Relaxed structures from a DFT study of these cases, among others:
- a top Al atom (originally bonded to 2 O and 2 F) carrying 2 Cl (the surface has 2 F fewer) on amorphous Al2O3 with 7.2 F per nm²
- a top Al atom (originally bonded to 2 O and 2 F) carrying 1 Cl (the surface has 1 F fewer) on amorphous Al2O3 with 7.2 F per nm²
- the reaction Al* + 3 F* + 2 SiCl4(g) → Al vacancy + AlFCl2(g) + 2 SiFCl3(g) at a top Al atom (originally bonded to 2 O and 2 F) on amorphous Al2O3 with 7.2 F per nm²
- the reaction Al* + 3 F* → Al vacancy + AlF3(g) at a top Al atom (originally bonded to 2 O and 2 F) on amorphous Al2O3 with 7.2 F per nm²
- the reaction AlCl2* + F* → Al vacancy + AlFCl2(g) at a top Al atom (originally bonded to 2 O and 2 F) on amorphous Al2O3 with 7.2 F per nm²
- the reaction Al* + 3 F* + 2 HCl(g) → Al vacancy + AlFCl2(g) + 2 HF(g) at a top Al atom (originally bonded to 2 O and 2 F) on amorphous Al2O3 with 7.2 F per nm²
- the reaction AlCl* + F* + HCl(g) → AlCl2* + HF(g) at a top Al atom (originally bonded to 2 O and 2 F) on amorphous Al2O3 with 7.2 F per nm²
- the reaction AlCl* + F* + SiCl4(g) → AlCl2* + SiFCl3(g) at a top Al atom (originally bonded to 2 O and 2 F) on amorphous Al2O3 with 7.2 F per nm²

They can include metastable forms and reference structures, such as a clean host or a free molecule. Learned potentials proposed many of the starting structures, and made any amorphous part.

A slab (Al36Cl2F6H6O53), relaxed in r2SCAN+rVV10 with the first 52 atoms held:
103
Lattice="10.3634 0 0 -0.0736 10.699 0 0 0 30" pbc="T T F"
H 0.559 4.656 6
H 9.607 0.713 6.199
H 5.632 10.403 6.731
O 0.467 5.129 6.829
O 9.748 10.666 6.761
H 9.216 6.821 7.071
O 5.081 10.394 7.52
H 5.85 3.325 7.611
H 1.074 0.032 7.696
O 8.667 6.339 7.703
O 9.895 2.857 7.856
O 7.309 9.059 7.923
O 7.394 1.112 8.008
O 5.21 2.731 8.013
O 2.407 3.369 8.13
Al 9.449 4.684 8.081
Al 1.776 5.05 8.104
O 2.843 6.349 8.106
Al 8.641 10.293 8.097
O 1.708 0.529 8.281
Al 1.059 2.227 8.485
Al 5.694 1.061 8.626
O 7.882 4.029 8.639
O 9.609 8.793 8.656
Al 8.473 2.212 8.85
Al 5.698 9.097 8.78
Al 8.071 7.672 8.858
O 3.776 9.044 9.201
Al 3.864 3.176 9.336
O 0.419 4.942 9.326
O 9.387 0.712 9.424
Al 3.141 7.388 9.432
O 4.031 1.361 9.509
O 6.329 7.542 9.528
Al 2.936 10.63 9.5
O 5.972 10.427 9.972
Al 6.879 4.149 10.114
O 0.801 2.328 10.245
O 5.134 4.168 10.174
Al 10.305 8.272 10.16
O 1.593 7.613 10.329
O 9.011 7.104 10.36
O 7.605 2.534 10.503
O 2.728 4.054 10.619
Al 0.226 0.58 10.739
O 4.096 6.629 10.674
Al 0.954 4.024 10.781
O 1.936 10.629 10.955
O 7.274 5.504 11.122
Al 5.875 6.843 11.183
O 9.971 9.604 11.252
Al 4.009 4.947 11.604
Al 5.909 10.106 11.646
Al 8.89 5.884 11.683
O 10.033 4.478 11.909
Al 1.984 7.342 12.039
Al 8.08 1.849 12.079
O 9.797 1.299 12.229
O 6.329 8.453 12.212
O 2.363 5.745 12.419
O 6.958 0.561 12.548
O 5.285 5.878 12.578
O 4.435 10.574 12.56
O 0.325 7.501 12.714
Al 2.598 10.451 12.688
Al 10.045 9.184 12.939
O 2.79 8.566 13.049
O 2.351 1.554 13.186
O 8.017 3.175 13.22
O 3.724 3.96 13.177
O 8.702 5.887 13.499
Al 0.628 1.312 13.586
O 0.899 10.269 13.585
Al 9.599 4.115 13.767
Al 5.529 0.528 13.918
Al 7.027 8.583 13.928
O 8.757 8.6 13.893
Al 2.43 4.948 14.031
O 5.484 2.275 14.084
Al 3.653 2.451 14.079
Al 5.194 5.931 14.29
Al 10.15 6.791 14.317
O 0.668 5.195 14.378
O 10.3 2.545 14.581
Al 6.923 3.145 14.641
Al 2.861 7.93 14.728
O 3.504 6.273 14.791
O 6.501 7.121 14.758
O 6.47 10.065 14.826
F 3.954 0.757 14.908
O 6.215 4.719 15.056
Al 7.714 5.775 15.086
F 2.696 3.457 15.233
F 1.155 7.712 15.171
O 8.609 4.221 15.414
O 7.627 1.893 15.746
F 3.709 8.933 15.701
F 9.071 6.748 15.785
Al 9.249 2.658 16.043
Al 7.413 0.179 16.205
Cl 9.453 10.446 16.328
F 9.903 2.712 17.542
Cl 6.251 10.571 17.956

A slab (Al36Cl2F6H6O53), relaxed in r2SCAN+rVV10 with the first 52 atoms held:
103
Lattice="10.3634 0 0 -0.0736 10.699 0 0 0 30" pbc="T T F"
H 0.559 4.656 6
H 9.607 0.713 6.199
H 5.632 10.403 6.731
O 0.467 5.129 6.829
O 9.748 10.666 6.761
H 9.216 6.821 7.071
O 5.081 10.394 7.52
H 5.85 3.325 7.611
H 1.074 0.032 7.696
O 8.667 6.339 7.703
O 9.895 2.857 7.856
O 7.309 9.059 7.923
O 7.394 1.112 8.008
O 5.21 2.731 8.013
O 2.407 3.369 8.13
Al 9.449 4.684 8.081
Al 1.776 5.05 8.104
O 2.843 6.349 8.106
Al 8.641 10.293 8.097
O 1.708 0.529 8.281
Al 1.059 2.227 8.485
Al 5.694 1.061 8.626
O 7.882 4.029 8.639
O 9.609 8.793 8.656
Al 8.473 2.212 8.85
Al 5.698 9.097 8.78
Al 8.071 7.672 8.858
O 3.776 9.044 9.201
Al 3.864 3.176 9.336
O 0.419 4.942 9.326
O 9.387 0.712 9.424
Al 3.141 7.388 9.432
O 4.031 1.361 9.509
O 6.329 7.542 9.528
Al 2.936 10.63 9.5
O 5.972 10.427 9.972
Al 6.879 4.149 10.114
O 0.801 2.328 10.245
O 5.134 4.168 10.174
Al 10.305 8.272 10.16
O 1.593 7.613 10.329
O 9.011 7.104 10.36
O 7.605 2.534 10.503
O 2.728 4.054 10.619
Al 0.226 0.58 10.739
O 4.096 6.629 10.674
Al 0.954 4.024 10.781
O 1.936 10.629 10.955
O 7.274 5.504 11.122
Al 5.875 6.843 11.183
O 9.971 9.604 11.252
Al 4.009 4.947 11.604
Al 5.936 10.039 11.626
Al 8.885 5.906 11.69
O 10.011 4.501 11.888
Al 1.94 7.304 12.029
Al 8.147 1.854 12.068
O 6.397 8.42 12.231
O 9.828 1.242 12.283
O 2.336 5.711 12.405
O 6.993 0.549 12.49
O 5.276 5.876 12.579
O 4.481 10.541 12.601
O 0.273 7.471 12.67
Al 2.616 10.382 12.702
Al 10.04 9.164 12.918
O 2.819 8.508 12.973
O 7.912 3.132 13.215
O 3.726 3.987 13.193
O 8.654 5.878 13.509
O 0.956 10.168 13.496
O 2.496 1.348 13.575
Al 9.601 4.19 13.74
Al 5.731 0.504 13.784
Al 0.609 1.186 13.816
Al 7.063 8.51 13.995
O 8.819 8.55 13.98
Al 3.626 2.569 14.144
Al 2.367 5.019 14.058
O 0.113 2.787 14.347
Al 5.176 5.898 14.294
Al 10.057 6.885 14.346
O 5.326 2.077 14.375
O 0.633 5.338 14.4
Al 6.959 3.069 14.742
Al 2.827 7.985 14.684
O 3.492 6.334 14.788
O 6.497 7.05 14.79
O 6.424 9.992 14.795
O 6.158 4.636 15.053
Al 7.691 5.668 15.119
F 1.125 7.807 15.144
F 10.138 0.714 15.35
F 2.703 3.581 15.287
O 8.56 4.086 15.385
F 3.577 9.217 15.478
O 7.72 1.697 15.648
Al 9.423 2.407 15.824
F 9.013 6.661 15.828
Al 7.059 0.168 16.327
Cl 5.275 0.709 17.338
Cl 8.32 9.599 17.32
F 10.005 2.577 17.35

A slab (Al36Cl2F6H6O53), relaxed in r2SCAN+rVV10 with the first 52 atoms held:
103
Lattice="10.3634 0 0 -0.0736 10.699 0 0 0 30" pbc="T T F"
H 0.559 4.656 6
H 9.607 0.713 6.199
H 5.632 10.403 6.731
O 0.467 5.129 6.829
O 9.748 10.666 6.761
H 9.216 6.821 7.071
O 5.081 10.394 7.52
H 5.85 3.325 7.611
H 1.074 0.032 7.696
O 8.667 6.339 7.703
O 9.895 2.857 7.856
O 7.309 9.059 7.923
O 7.394 1.112 8.008
O 5.21 2.731 8.013
O 2.407 3.369 8.13
Al 9.449 4.684 8.081
Al 1.776 5.05 8.104
O 2.843 6.349 8.106
Al 8.641 10.293 8.097
O 1.708 0.529 8.281
Al 1.059 2.227 8.485
Al 5.694 1.061 8.626
O 7.882 4.029 8.639
O 9.609 8.793 8.656
Al 8.473 2.212 8.85
Al 5.698 9.097 8.78
Al 8.071 7.672 8.858
O 3.776 9.044 9.201
Al 3.864 3.176 9.336
O 0.419 4.942 9.326
O 9.387 0.712 9.424
Al 3.141 7.388 9.432
O 4.031 1.361 9.509
O 6.329 7.542 9.528
Al 2.936 10.63 9.5
O 5.972 10.427 9.972
Al 6.879 4.149 10.114
O 0.801 2.328 10.245
O 5.134 4.168 10.174
Al 10.305 8.272 10.16
O 1.593 7.613 10.329
O 9.011 7.104 10.36
O 7.605 2.534 10.503
O 2.728 4.054 10.619
Al 0.226 0.58 10.739
O 4.096 6.629 10.674
Al 0.954 4.024 10.781
O 1.936 10.629 10.955
O 7.274 5.504 11.122
Al 5.875 6.843 11.183
O 9.971 9.604 11.252
Al 4.009 4.947 11.604
Al 8.888 5.878 11.678
Al 5.944 10.17 11.736
O 10.039 4.474 11.917
Al 8.132 1.82 12.048
Al 1.955 7.292 12.015
O 9.867 1.35 12.205
O 6.312 8.428 12.223
O 7.232 0.431 12.443
O 2.387 5.713 12.442
O 5.29 5.859 12.556
Al 2.585 10.445 12.645
O 0.314 7.493 12.706
O 4.424 10.519 12.775
Al 10.039 9.193 12.938
O 2.756 8.545 12.962
O 2.371 1.596 13.074
O 7.99 3.121 13.241
O 3.833 3.982 13.267
Al 0.673 1.349 13.53
O 8.7 5.855 13.497
O 0.901 10.293 13.595
Al 9.605 4.122 13.775
Al 7.043 8.493 13.908
O 8.798 8.55 13.94
Al 3.61 2.43 14.086
Al 2.431 4.958 14.069
O 5.345 1.922 14.331
Al 5.211 5.779 14.258
Al 10.113 6.828 14.323
O 0.677 5.243 14.385
Al 4.985 0.117 14.524
O -0.012 2.55 14.56
Al 6.821 2.891 14.572
Al 2.922 7.921 14.606
O 6.506 7.001 14.747
O 3.55 6.282 14.806
O 6.444 9.939 14.815
O 6.251 4.544 14.992
F 3.43 0.786 15.117
Al 7.723 5.673 15.08
F 2.622 3.466 15.214
F 1.251 7.762 15.155
F 3.961 9.106 15.248
O 8.722 4.24 15.469
O 7.769 1.787 15.672
F 9.058 6.728 15.788
Al 9.295 2.676 16.008
Al 7.322 0.14 16.162
Cl 8.955 9.899 16.939
Cl 5.539 0.393 17.328
F 9.972 2.431 17.478
